Relaxed structures from a DFT study of interstitial P in Al7BN8 (Cm)

They can include metastable forms and reference structures, such as a clean host or a free molecule. Learned potentials proposed many of the starting structures, and made any amorphous part.

A periodic cell (Al42B6N48P, net moment 1 μB), relaxed in HSE06:
97
Lattice="9.7657 0 0.0055 4.8829 -9.1373 0.0027 -0.0177 0 -10.5579" pbc="T T T"
N 8.046 -9.134 -10.54
Al 9.915 -9.123 -10.523
Al 5.024 -6.117 -10.529
N 12.925 -6.104 -10.537
Al 7.391 -4.566 -9.812
Al 7.402 -1.546 -9.77
Al 2.559 -4.591 -9.677
N 10.471 -4.593 -9.696
Al 2.556 -1.505 -9.673
N 10.471 -1.508 -9.694
N 5.507 -7.656 -9.621
Al 7.394 -7.659 -9.643
N 10.394 -7.58 -9.618
Al 12.281 -7.585 -9.635
N 5.502 -4.554 -9.627
N 5.505 -1.548 -9.621
N 8.151 -4.946 -8.089
N 8.151 -1.101 -8.094
P 7.855 -3.109 -8.017
Al 9.995 -4.637 -7.92
Al 9.962 -1.454 -7.921
N 7.943 -7.846 -7.784
Al 4.964 -7.606 -7.849
Al 9.852 -7.627 -7.847
N 12.822 -7.365 -7.771
N 3.044 -4.654 -7.795
Al 4.953 -4.583 -7.838
Al 4.957 -1.5 -7.835
N 3.048 -1.425 -7.792
N 5.772 -9.115 -6.993
Al 12.288 -8.996 -6.996
Al 7.405 -6.225 -7.001
N 5.569 -6.082 -6.984
N 10.65 -6.115 -6.99
B 12.253 -6.086 -6.987
Al 2.493 -3.038 -6.956
N 10.392 -3.045 -6.987
B 2.484 -0.003 -6.995
N 5.567 -0.002 -6.979
N 5.557 -3.037 -6.769
B 6.999 -3.037 -6.416
N 12.756 -6.071 -5.385
N 2.991 -0.014 -5.391
Al 5.007 -9.134 -5.267
Al 9.761 -9.131 -5.264
N 12.889 -9.125 -5.259
Al 4.878 -6.092 -5.269
N 8.005 -6.095 -5.266
Al 9.889 -6.091 -5.262
Al 9.736 -3.043 -5.259
N 3.033 -3.043 -5.197
N 7.763 -3.039 -5.162
Al 4.855 -3.042 -5.063
N 5.501 -7.592 -4.362
Al 7.381 -7.603 -4.371
N 10.383 -7.631 -4.357
Al 12.265 -7.621 -4.366
N 10.341 -4.547 -4.353
N 10.342 -1.54 -4.353
Al 7.329 -4.681 -4.281
Al 2.452 -4.553 -4.337
N 5.458 -4.614 -4.306
Al 2.452 -1.533 -4.337
N 5.458 -1.471 -4.303
Al 7.329 -1.401 -4.279
Al 4.961 -7.628 -2.581
Al 9.844 -7.604 -2.578
Al 9.84 -4.588 -2.565
Al 9.841 -1.504 -2.564
N 12.811 -7.724 -2.538
N 7.928 -7.506 -2.543
N 7.924 -4.748 -2.518
Al 4.945 -4.581 -2.531
N 3.038 -4.441 -2.51
N 3.037 -1.653 -2.511
Al 4.943 -1.51 -2.53
N 7.926 -1.345 -2.517
Al 7.4 -3.043 -1.8
N 10.631 -3.046 -1.768
N 5.559 -9.131 -1.717
N 10.603 -9.12 -1.724
B 12.248 -9.101 -1.717
N 5.721 -6.11 -1.727
B 7.365 -6.135 -1.727
N 10.442 -6.099 -1.718
Al 12.279 -6.095 -1.693
B 2.476 -3.047 -1.736
N 5.562 -3.046 -1.724
Al 2.513 0 -1.697
N 12.757 -9.103 -0.201
N 7.881 -6.142 -0.205
N 8.108 -3.051 -0.156
N 3.043 -3.048 -0.153
Al 9.788 -6.091 0.001
Al 4.926 -3.047 0.003
Al 9.965 -3.049 -0.013
Al 0.014 -0.013 0

A periodic cell (Al42B6N48P, charge -1), relaxed in HSE06:
97
Lattice="9.7657 0 0.0055 4.8829 -9.1373 0.0027 -0.0177 0 -10.5579" pbc="T T T"
N 8.038 -9.131 -10.533
Al 9.907 -9.122 -10.525
Al 5.014 -6.122 -10.526
Al 9.761 -6.084 -10.535
N 12.914 -6.112 -10.526
Al 9.925 -3.051 -10.542
Al 9.746 -0.027 -10.527
Al 7.378 -4.562 -9.804
Al 7.389 -1.549 -9.769
Al 2.554 -4.595 -9.655
N 10.471 -4.593 -9.681
Al 2.555 -1.506 -9.654
N 10.477 -1.515 -9.684
N 5.496 -7.658 -9.618
Al 7.384 -7.651 -9.635
N 10.388 -7.584 -9.614
Al 12.279 -7.607 -9.62
N 5.492 -4.556 -9.637
N 5.493 -1.548 -9.636
N 8.142 -0.93 -8.175
N 8.116 -5.037 -8.127
P 7.972 -3.088 -8.07
Al 9.928 -4.559 -7.906
Al 9.89 -1.534 -7.915
N 7.932 -7.872 -7.778
Al 4.942 -7.643 -7.844
Al 9.839 -7.598 -7.843
N 12.805 -7.317 -7.759
N 3.073 -4.644 -7.785
Al 4.979 -4.593 -7.841
Al 4.987 -1.496 -7.84
N 3.08 -1.426 -7.784
N 10.439 -9.118 -6.971
Al 12.272 -8.948 -7.002
Al 7.386 -6.254 -7.007
N 5.553 -6.109 -6.979
N 10.639 -6.075 -6.997
B 12.247 -6.047 -6.998
N 0.885 -0.017 -7.004
B 2.48 -0.032 -7.008
Al 2.546 -3.034 -6.931
N 10.498 -3.043 -6.912
N 5.587 -3.043 -6.786
B 7.042 -3.036 -6.489
N 12.752 -6.059 -5.369
N 2.989 -0.022 -5.377
Al 9.756 -9.128 -5.264
N 12.894 -9.116 -5.269
Al 4.872 -6.1 -5.268
N 8.008 -6.106 -5.274
Al 9.895 -6.08 -5.269
Al 0.134 -0.009 -5.279
N 3.079 -3.043 -5.165
N 7.778 -3.044 -5.197
Al 9.762 -3.043 -5.25
Al 4.896 -3.045 -5.072
N 5.498 -7.601 -4.359
Al 7.379 -7.608 -4.372
N 10.381 -7.625 -4.357
Al 12.263 -7.616 -4.368
Al 7.341 -4.681 -4.304
N 5.472 -4.623 -4.31
Al 2.458 -4.547 -4.325
N 10.345 -4.549 -4.331
Al 2.46 -1.539 -4.326
N 5.473 -1.467 -4.309
N 10.348 -1.539 -4.331
Al 7.342 -1.406 -4.306
Al 4.955 -7.637 -2.579
Al 9.838 -7.599 -2.578
N 12.805 -7.721 -2.543
N 7.921 -7.512 -2.544
N 7.92 -4.752 -2.534
Al 4.943 -4.587 -2.537
Al 9.836 -4.587 -2.549
N 3.038 -4.447 -2.497
N 3.038 -1.65 -2.498
Al 4.943 -1.51 -2.538
Al 9.838 -1.508 -2.549
N 7.923 -1.349 -2.539
Al 7.39 -3.046 -1.822
N 5.55 -9.133 -1.701
N 10.592 -9.118 -1.732
B 12.242 -9.099 -1.727
N 5.712 -6.115 -1.729
B 7.359 -6.137 -1.73
N 10.434 -6.101 -1.704
Al 12.271 -6.099 -1.681
B 2.472 -3.049 -1.714
N 5.553 -3.048 -1.735
N 10.628 -3.049 -1.747
Al 2.504 -0.001 -1.687
N 12.744 -9.105 -0.232
N 7.871 -6.142 -0.219
N 8.092 -3.055 -0.189
N 3.041 -3.052 -0.146
Al 4.921 -3.05 -0.002

A periodic cell (Al42B6N48P, charge -2, net moment 1 μB), relaxed in HSE06:
97
Lattice="9.7657 0 0.0055 4.8829 -9.1373 0.0027 -0.0177 0 -10.5579" pbc="T T T"
N 12.914 -6.173 -10.498
Al 5.01 -6.142 -10.513
Al 9.796 -6.125 -10.531
Al 4.913 -3.06 -10.55
Al 9.69 -0.058 -10.471
N 3.17 -0.011 -10.535
Al 5.049 0 -10.536
Al 7.384 -4.585 -9.822
Al 7.413 -1.545 -9.751
N 10.47 -4.614 -9.681
N 10.497 -1.555 -9.694
N 5.509 -7.667 -9.62
Al 7.382 -7.679 -9.636
N 10.426 -7.616 -9.607
Al 2.56 -4.636 -9.649
N 5.503 -4.57 -9.627
N 5.498 -1.557 -9.632
Al 2.563 -1.522 -9.649
Al 12.349 -7.746 -9.545
N 8.31 -0.454 -8.484
N 8.127 -4.867 -8.11
P 7.904 -3.034 -7.988
Al 4.881 -7.694 -7.858
Al 9.981 -4.567 -7.895
Al 9.819 -1.521 -7.948
N 7.945 -7.819 -7.788
Al 9.863 -7.609 -7.844
N 3.045 -4.621 -7.783
Al 4.955 -4.594 -7.819
Al 4.987 -1.515 -7.823
N 3.075 -1.394 -7.784
N 12.773 -7.25 -7.679
N 10.451 -9.124 -6.98
Al 12.292 -8.982 -7.025
Al 7.386 -6.189 -7.025
N 5.551 -6.127 -6.997
N 10.612 -6.069 -6.979
B 12.236 -6.024 -6.966
N 0.894 -0.025 -7.003
B 2.475 -0.021 -7.014
Al 2.538 -3.005 -6.928
N 10.481 -3.037 -6.924
N 5.488 -3.058 -6.801
B 6.995 -2.82 -6.45
N 2.997 -0.016 -5.375
N 12.914 -9.114 -5.283
Al 4.874 -6.101 -5.279
N 7.999 -6.1 -5.281
Al 9.88 -6.079 -5.259
N 12.748 -6.035 -5.348
Al 0.146 -0.009 -5.28
Al 4.881 -0.002 -5.276
N 3.054 -3.041 -5.152
Al 9.741 -3.042 -5.245
Al 4.877 -3.058 -5.087
N 7.798 -3.062 -5.132
N 5.503 -7.6 -4.355
Al 7.379 -7.603 -4.378
N 10.381 -7.629 -4.368
Al 12.268 -7.614 -4.391
Al 7.344 -1.427 -4.35
Al 7.338 -4.67 -4.306
N 5.464 -4.629 -4.304
N 10.342 -4.553 -4.322
Al 2.452 -4.543 -4.304
Al 2.461 -1.534 -4.319
N 5.462 -1.48 -4.317
N 10.358 -1.535 -4.327
Al 4.956 -7.653 -2.57
N 12.807 -7.725 -2.576
Al 9.836 -7.615 -2.588
N 7.915 -1.366 -2.568
N 7.919 -7.521 -2.543
N 7.916 -4.772 -2.518
Al 4.947 -4.599 -2.531
Al 9.833 -4.605 -2.546
N 3.039 -4.463 -2.475
N 3.035 -1.666 -2.489
Al 4.941 -1.528 -2.547
Al 9.831 -1.508 -2.549
N 10.573 -9.133 -1.761
B 12.237 -9.132 -1.776
N 10.625 -3.065 -1.753
Al 7.398 -3.049 -1.814
N 5.716 -6.126 -1.717
B 7.366 -6.146 -1.724
N 10.441 -6.121 -1.706
Al 12.281 -6.137 -1.662
B 2.478 -3.07 -1.708
N 5.559 -3.059 -1.728
N 0.658 -0.008 -1.677
Al 2.495 -0.015 -1.675
N 7.832 -0.007 -0.339
N 7.895 -6.163 -0.2
N 8.097 -3.078 -0.162
N 3.049 -3.08 -0.137
Al 9.958 -3.072 0.005

A periodic cell (Al42B6N48P, charge -3), relaxed in HSE06:
97
Lattice="9.7657 0 0.0055 4.8829 -9.1373 0.0027 -0.0177 0 -10.5579" pbc="T T T"
N 3.062 -0.013 -10.552
N 7.944 -3.068 -10.549
Al 2.466 -4.59 -9.75
Al 7.306 -7.655 -9.695
N 10.338 -7.677 -9.738
N 5.454 -7.644 -9.684
Al 12.233 -7.627 -9.744
N 5.454 -4.573 -9.684
Al 7.306 -4.563 -9.694
N 10.338 -4.54 -9.739
N 5.429 -1.604 -9.642
Al 7.311 -1.596 -9.633
Al 2.428 -1.485 -9.635
N 10.312 -1.476 -9.64
Al 9.645 -7.881 -8.026
Al 9.644 -4.335 -8.027
Al 4.996 -7.603 -7.879
N 12.872 -7.549 -7.943
N 3.104 -4.669 -7.949
Al 4.994 -4.615 -7.879
Al 4.906 -1.592 -7.866
Al 9.789 -1.489 -7.865
N 7.794 -7.831 -7.84
N 7.794 -4.386 -7.839
N 7.876 -1.658 -7.799
N 2.994 -1.423 -7.801
B 12.443 -6.11 -7.182
P 10.504 -6.107 -7.112
Al 12.245 -9.099 -7.007
N 5.562 -6.108 -6.979
Al 7.404 -6.108 -6.976
Al 2.479 -3.119 -7.012
N 5.676 -3.064 -7.018
B 7.285 -3.038 -7.007
N 10.397 -2.996 -7.035
N 5.515 -0.082 -7.038
N 0.794 -0.017 -7.021
B 2.403 -0.041 -7.008
N 12.758 -6.11 -5.729
N 7.865 -3.05 -5.432
N 2.982 -0.03 -5.434
Al 9.769 -9.129 -5.294
N 12.866 -9.115 -5.27
N 3.098 -3.103 -5.275
Al 4.977 -3.065 -5.271
Al 9.769 -3.088 -5.294
Al 0.095 -0.016 -5.274
Al 4.793 -6.109 -5.162
N 7.951 -6.109 -5.214
Al 9.786 -6.109 -5.037
N 5.536 -7.674 -4.386
Al 7.353 -7.627 -4.353
Al 7.352 -4.59 -4.353
N 5.534 -4.542 -4.384
Al 2.466 -1.595 -4.388
N 10.347 -1.571 -4.387
N 5.464 -1.509 -4.39
Al 7.349 -1.485 -4.386
N 10.397 -7.672 -4.311
Al 12.345 -7.535 -4.307
Al 2.579 -4.684 -4.312
N 10.396 -4.545 -4.311
N 3.616 -6.109 -3.457
Al 4.758 -7.541 -2.665
Al 4.758 -4.677 -2.663
Al 4.888 -1.614 -2.615
Al 9.771 -1.467 -2.613
Al 9.891 -7.669 -2.539
N 7.95 -7.486 -2.516
N 7.948 -4.732 -2.515
Al 9.891 -4.549 -2.539
N 2.984 -1.559 -2.55
N 7.868 -1.52 -2.547
N 12.647 -8.061 -2.395
N 2.88 -4.157 -2.4
Al 12.309 -6.108 -1.875
N 5.478 -9.087 -1.76
N 5.757 -6.109 -1.752
B 7.329 -6.107 -1.762
N 5.478 -3.13 -1.76
Al 7.315 -9.091 -1.733
N 10.439 -6.109 -1.732
Al 7.315 -3.126 -1.733
B 2.385 -2.947 -1.726
N 10.51 -2.944 -1.734
N 5.628 -0.137 -1.736
B 7.267 -0.132 -1.723
N 7.88 -6.109 -0.101
N 12.878 -6.109 -0.07
Al 4.825 -3.084 -0.051
N 2.937 -2.978 -0.099
N 7.82 -0.101 -0.096
Al 14.591 -9.133 -0.046
Al 4.992 -6.109 -0.047
Al 9.771 -6.109 -0.019
Al 9.835 -2.991 -0.03
Al 4.954 -0.089 -0.032

A periodic cell (Al42B6N48P, charge +3), relaxed in DD-RSH-CAM:
97
Lattice="9.7657 0 0.0055 4.8829 -9.1373 0.0027 -0.0177 0 -10.5579" pbc="T T T"
Al 5.008 -0.005 -10.554
N 8 -9.136 -10.464
Al 5.028 -6.091 -10.545
N 12.933 -6.099 -10.543
N 7.996 -3.057 -10.541
Al 9.867 -3.081 -10.521
Al 12.349 -7.692 -9.869
N 10.514 -7.587 -9.799
Al 7.407 -7.54 -9.751
Al 7.345 -4.523 -9.658
Al 7.342 -1.569 -9.691
Al 2.434 -1.536 -9.689
N 5.53 -7.655 -9.624
Al 2.473 -4.655 -9.624
N 5.467 -4.55 -9.613
N 10.355 -4.627 -9.591
N 5.457 -1.553 -9.633
N 10.339 -1.524 -9.6
N 8.416 -7.109 -8.124
N 12.713 -7.821 -8.031
Al 10.568 -7.327 -8.019
Al 4.842 -7.62 -7.916
Al 4.939 -1.586 -7.89
Al 9.719 -1.621 -7.873
Al 4.966 -4.603 -7.838
Al 9.747 -4.539 -7.847
N 7.849 -4.353 -7.779
N 7.804 -1.704 -7.789
N 3.047 -4.725 -7.708
N 2.974 -1.605 -7.742
B 8.62 -8.3 -7.469
N 9.994 -8.937 -7.098
N 5.529 -6.167 -7.015
Al 7.375 -5.971 -7.005
B 7.292 -3.062 -6.992
N 10.36 -3.051 -6.962
N 5.65 -3.043 -6.985
N 0.765 -0.083 -6.962
Al 7.385 -0.095 -7.018
N 10.698 -5.904 -6.884
Al 2.413 -3.167 -6.892
P 2.411 -0.292 -6.825
B 12.159 -5.683 -6.709
N 12.751 -6.043 -5.361
N 7.814 -3.063 -5.401
Al 4.887 -6.102 -5.272
N 7.968 -6.14 -5.273
N 7.908 -0.007 -5.287
Al 9.839 -6.084 -5.203
N 3.071 -3.071 -5.195
Al 4.958 -3.072 -5.23
Al 9.698 -3.071 -5.242
N 2.907 -0.154 -5.218
Al 0.016 -0.033 -5.164
Al 4.847 -0.008 -5.182
N 5.446 -7.618 -4.353
N 10.345 -7.641 -4.36
Al 12.22 -7.638 -4.351
N 5.473 -4.612 -4.356
Al 7.346 -4.612 -4.36
N 5.456 -1.514 -4.368
Al 7.332 -1.531 -4.359
Al 7.31 -7.563 -4.282
Al 2.458 -4.535 -4.262
N 10.347 -4.549 -4.324
N 10.311 -1.576 -4.317
Al 2.406 -1.684 -4.188
Al 4.934 -7.637 -2.552
Al 9.84 -7.613 -2.555
Al 4.949 -4.574 -2.565
Al 9.811 -4.585 -2.554
Al 4.945 -1.562 -2.557
N 12.788 -7.754 -2.536
N 7.922 -7.51 -2.506
N 7.898 -4.709 -2.538
N 3.031 -4.438 -2.475
Al 9.796 -1.533 -2.529
N 7.889 -1.418 -2.548
N 3.028 -1.693 -2.43
B 7.338 -0.064 -1.759
N 5.697 -0.03 -1.755
N 5.711 -6.103 -1.743
B 7.333 -6.059 -1.729
N 10.43 -6.089 -1.731
Al 12.263 -6.096 -1.697
B 2.443 -3.076 -1.67
N 5.536 -3.067 -1.704
Al 7.369 -3.066 -1.708
N 10.58 -3.062 -1.702
N 0.672 -0.016 -1.719
Al 2.505 -0.01 -1.673
N 7.865 -6.041 -0.199
N 7.909 -0.094 -0.235
N 2.963 -3.084 -0.073
Al 9.768 -6.091 -0.025
Al 4.863 -3.07 0
Al 0.03 -0.032 -0.011

A periodic cell (Al42B6N48P, charge +2, net moment 1 μB), relaxed in DD-RSH-CAM:
97
Lattice="9.7657 0 0.0055 4.8829 -9.1373 0.0027 -0.0177 0 -10.5579" pbc="T T T"
Al 5.037 -6.099 -10.542
N 12.937 -6.102 -10.538
N 7.997 -3.055 -10.537
Al 9.871 -3.077 -10.513
N 3.122 0 -10.49
Al 5.007 -0.008 -10.55
Al 12.355 -7.69 -9.838
N 10.522 -7.591 -9.803
Al 7.441 -7.542 -9.731
Al 7.348 -4.527 -9.655
Al 7.345 -1.566 -9.678
Al 2.449 -1.521 -9.66
N 5.55 -7.655 -9.624
Al 2.473 -4.659 -9.615
N 5.469 -4.552 -9.616
N 10.352 -4.629 -9.589
N 5.457 -1.557 -9.638
N 10.346 -1.521 -9.593
N 8.425 -7.005 -8.181
N 12.749 -7.819 -8.022
Al 10.468 -7.325 -8.023
Al 4.862 -7.631 -7.911
Al 4.929 -1.56 -7.888
Al 9.721 -1.609 -7.86
Al 4.973 -4.601 -7.835
Al 9.731 -4.549 -7.844
N 7.835 -4.327 -7.773
N 7.809 -1.689 -7.784
N 3.049 -4.736 -7.707
N 2.98 -1.636 -7.72
B 8.56 -8.254 -7.478
N 10.071 -8.968 -7.091
N 5.542 -6.166 -7.016
Al 7.397 -5.972 -7.009
N 10.354 -3.06 -6.96
N 5.645 -3.035 -6.989
B 7.287 -3.047 -7.001
N 0.779 -0.079 -6.963
Al 7.324 -0.076 -7.022
N 10.699 -5.912 -6.886
Al 2.409 -3.179 -6.882
P 2.444 -0.258 -6.845
B 12.163 -5.708 -6.72
N 12.754 -6.055 -5.362
N 7.81 -3.057 -5.395
Al 4.894 -6.107 -5.278
N 7.966 -6.12 -5.263
N 7.913 -0.01 -5.292
Al 9.718 -9.135 -5.213
Al 9.832 -6.094 -5.209
N 3.069 -3.094 -5.185
Al 4.955 -3.067 -5.234
Al 9.692 -3.077 -5.241
N 2.903 -0.194 -5.197
Al 0.022 -0.04 -5.178
N 5.452 -7.624 -4.359
N 10.343 -7.643 -4.358
Al 12.219 -7.648 -4.357
N 5.467 -4.611 -4.356
Al 7.34 -4.605 -4.36
N 5.451 -1.507 -4.369
Al 7.327 -1.523 -4.363
Al 7.323 -7.582 -4.312
Al 2.458 -4.553 -4.261
N 10.347 -4.557 -4.323
N 10.302 -1.585 -4.314
Al 2.402 -1.701 -4.19
Al 4.939 -7.64 -2.561
Al 9.837 -7.616 -2.558
Al 4.945 -4.576 -2.566
Al 9.809 -4.588 -2.554
Al 4.942 -1.561 -2.563
N 12.79 -7.755 -2.538
N 7.919 -7.512 -2.521
N 7.897 -4.699 -2.541
N 3.029 -4.447 -2.469
Al 9.792 -1.534 -2.529
N 7.886 -1.416 -2.545
N 3.023 -1.704 -2.427
B 7.339 -0.063 -1.752
N 5.698 -0.031 -1.753
N 5.706 -6.104 -1.748
B 7.333 -6.06 -1.734
N 10.428 -6.093 -1.728
Al 12.263 -6.104 -1.689
B 2.442 -3.073 -1.662
N 5.532 -3.067 -1.705
Al 7.367 -3.064 -1.704
N 10.577 -3.064 -1.698
N 0.67 -0.018 -1.72
Al 2.504 -0.011 -1.68
N 7.858 -6.04 -0.223
N 7.913 -0.089 -0.228
N 2.96 -3.082 -0.065
Al 9.759 -6.097 -0.02
Al 4.861 -3.07 0.003
Al 0.038 -0.028 -0.004

A periodic cell (Al42B6N48P, charge +1), relaxed in DD-RSH-CAM:
97
Lattice="9.7657 0 0.0055 4.8829 -9.1373 0.0027 -0.0177 0 -10.5579" pbc="T T T"
Al 9.892 -9.108 -10.544
Al 5.009 -6.119 -10.546
Al 7.364 -4.56 -9.826
Al 7.364 -1.53 -9.828
Al 7.385 -7.656 -9.666
Al 12.268 -7.572 -9.664
Al 2.547 -4.595 -9.711
N 10.464 -4.593 -9.718
Al 2.548 -1.496 -9.711
N 10.466 -1.496 -9.719
N 5.505 -7.652 -9.639
N 10.388 -7.576 -9.637
N 5.476 -4.56 -9.636
N 5.476 -1.53 -9.637
N 8.188 -4.682 -8.074
N 8.192 -1.403 -8.08
P 7.567 -3.041 -7.98
Al 9.864 -7.652 -7.868
Al 4.981 -7.577 -7.87
Al 4.894 -4.583 -7.852
Al 10.056 -4.631 -7.933
Al 4.894 -1.508 -7.852
Al 10.06 -1.458 -7.934
N 7.947 -7.773 -7.805
N 12.829 -7.455 -7.801
N 3 -4.679 -7.816
N 3.002 -1.413 -7.817
N 5.751 -9.088 -7.009
B 7.346 -9.097 -6.986
Al 12.307 -9.097 -7.023
N 5.578 -6.05 -7.01
Al 7.423 -6.13 -7.025
N 10.631 -6.14 -7.009
B 12.23 -6.129 -6.985
Al 2.479 -3.046 -6.96
N 10.375 -3.044 -7.016
N 5.579 -0.041 -7.01
N 5.432 -3.046 -6.722
B 6.866 -3.045 -6.332
N 12.746 -6.089 -5.417
N 2.981 -0.002 -5.424
Al 4.988 -9.13 -5.275
Al 4.873 -6.086 -5.287
N 7.989 -6.071 -5.282
Al 9.871 -6.098 -5.273
Al 9.711 -3.046 -5.281
Al 4.874 -0.005 -5.287
N 7.989 -0.021 -5.283
N 2.979 -3.045 -5.197
N 7.719 -3.046 -5.148
Al 4.786 -3.046 -5.017
N 5.487 -7.589 -4.383
Al 7.368 -7.589 -4.396
N 10.37 -7.639 -4.381
Al 12.251 -7.64 -4.394
N 10.316 -4.552 -4.375
Al 2.422 -1.527 -4.353
N 10.316 -1.539 -4.375
Al 7.304 -4.681 -4.262
N 5.432 -4.618 -4.301
Al 12.188 -4.563 -4.347
N 5.432 -1.473 -4.3
Al 7.304 -1.41 -4.262
N 12.8 -7.733 -2.559
Al 4.953 -7.623 -2.602
Al 9.836 -7.605 -2.599
N 7.918 -7.495 -2.562
Al 9.829 -4.591 -2.584
Al 9.829 -1.5 -2.584
N 7.913 -4.738 -2.504
Al 4.929 -4.581 -2.528
N 3.021 -4.442 -2.528
N 3.021 -1.648 -2.529
Al 4.928 -1.51 -2.528
N 7.914 -1.354 -2.505
B 2.458 -3.046 -1.761
Al 7.394 -3.046 -1.771
N 10.61 -3.045 -1.788
N 5.549 -9.127 -1.744
Al 7.383 -9.128 -1.719
N 10.597 -9.117 -1.733
B 12.236 -9.101 -1.73
N 5.714 -6.11 -1.735
B 7.353 -6.125 -1.732
N 10.433 -6.101 -1.742
Al 12.266 -6.1 -1.716
N 5.555 -3.045 -1.721
N 12.762 -9.099 -0.189
N 7.879 -6.129 -0.189
N 3.028 -3.046 -0.167
N 8.102 -3.046 -0.1
N 8.049 -9.123 -0.006
Al 9.788 -6.09 -0.025
N 12.932 -6.106 -0.004
Al 4.905 -3.046 -0.005
Al 9.973 -3.045 -0.034
Al 0.022 -0.001 -0.03

A periodic cell (Al42B6N48P, net moment 1 μB), relaxed in DD-RSH-CAM:
97
Lattice="9.7657 0 0.0055 4.8829 -9.1373 0.0027 -0.0177 0 -10.5579" pbc="T T T"
N 8.043 -9.134 -10.54
Al 9.912 -9.124 -10.523
Al 5.021 -6.117 -10.529
N 12.922 -6.103 -10.537
Al 7.39 -4.567 -9.81
Al 7.401 -1.545 -9.767
Al 2.555 -4.591 -9.679
N 10.47 -4.593 -9.697
Al 2.553 -1.504 -9.675
N 10.469 -1.508 -9.695
N 5.506 -7.655 -9.623
Al 7.391 -7.66 -9.646
N 10.392 -7.581 -9.619
Al 12.278 -7.582 -9.638
N 5.501 -4.556 -9.628
N 5.504 -1.546 -9.621
N 8.152 -4.94 -8.088
N 8.152 -1.109 -8.092
P 7.85 -3.112 -8.014
Al 9.995 -4.638 -7.921
Al 9.962 -1.454 -7.922
N 7.943 -7.841 -7.785
Al 4.966 -7.604 -7.85
Al 9.853 -7.629 -7.848
N 12.822 -7.37 -7.772
N 3.044 -4.653 -7.797
Al 4.952 -4.586 -7.838
Al 4.956 -1.498 -7.834
N 3.048 -1.426 -7.794
N 5.77 -9.114 -6.994
Al 12.291 -9 -6.997
Al 7.408 -6.222 -7.001
N 5.571 -6.082 -6.985
N 10.648 -6.116 -6.992
B 12.252 -6.09 -6.987
Al 2.493 -3.038 -6.955
N 10.395 -3.045 -6.988
B 2.482 0 -6.995
N 5.57 -0.001 -6.98
N 5.553 -3.037 -6.764
B 6.994 -3.038 -6.41
N 12.759 -6.072 -5.384
N 2.994 -0.012 -5.39
Al 5.008 -9.135 -5.266
Al 9.763 -9.131 -5.265
N 12.889 -9.126 -5.259
Al 4.88 -6.092 -5.269
N 8.005 -6.094 -5.266
Al 9.89 -6.091 -5.262
Al 9.738 -3.043 -5.261
N 3.034 -3.043 -5.197
N 7.761 -3.039 -5.159
Al 4.854 -3.042 -5.062
N 5.502 -7.593 -4.362
Al 7.381 -7.602 -4.371
N 10.384 -7.63 -4.358
Al 12.264 -7.623 -4.367
N 10.342 -4.547 -4.354
N 10.343 -1.54 -4.354
Al 7.328 -4.681 -4.279
Al 2.453 -4.552 -4.34
N 5.458 -4.613 -4.305
Al 2.453 -1.534 -4.34
N 5.458 -1.472 -4.302
Al 7.328 -1.402 -4.277
Al 4.962 -7.628 -2.582
Al 9.846 -7.603 -2.578
Al 9.841 -4.589 -2.567
Al 9.843 -1.503 -2.566
N 12.812 -7.722 -2.539
N 7.929 -7.507 -2.544
N 7.925 -4.744 -2.518
Al 4.946 -4.58 -2.531
N 3.039 -4.443 -2.512
N 3.038 -1.65 -2.513
Al 4.945 -1.512 -2.53
N 7.927 -1.348 -2.518
Al 7.4 -3.043 -1.794
N 10.629 -3.046 -1.766
N 5.56 -9.131 -1.719
N 10.601 -9.12 -1.723
B 12.248 -9.102 -1.713
N 5.72 -6.11 -1.726
B 7.365 -6.134 -1.724
N 10.443 -6.099 -1.72
Al 12.278 -6.095 -1.693
B 2.475 -3.047 -1.735
N 5.562 -3.046 -1.723
Al 2.512 0 -1.697
N 12.76 -9.104 -0.198
N 7.883 -6.14 -0.202
N 8.107 -3.051 -0.151
N 3.044 -3.048 -0.15
Al 9.79 -6.091 -0.001
Al 4.926 -3.047 0.004
Al 9.964 -3.049 -0.013
Al 0.016 -0.012 -0.002
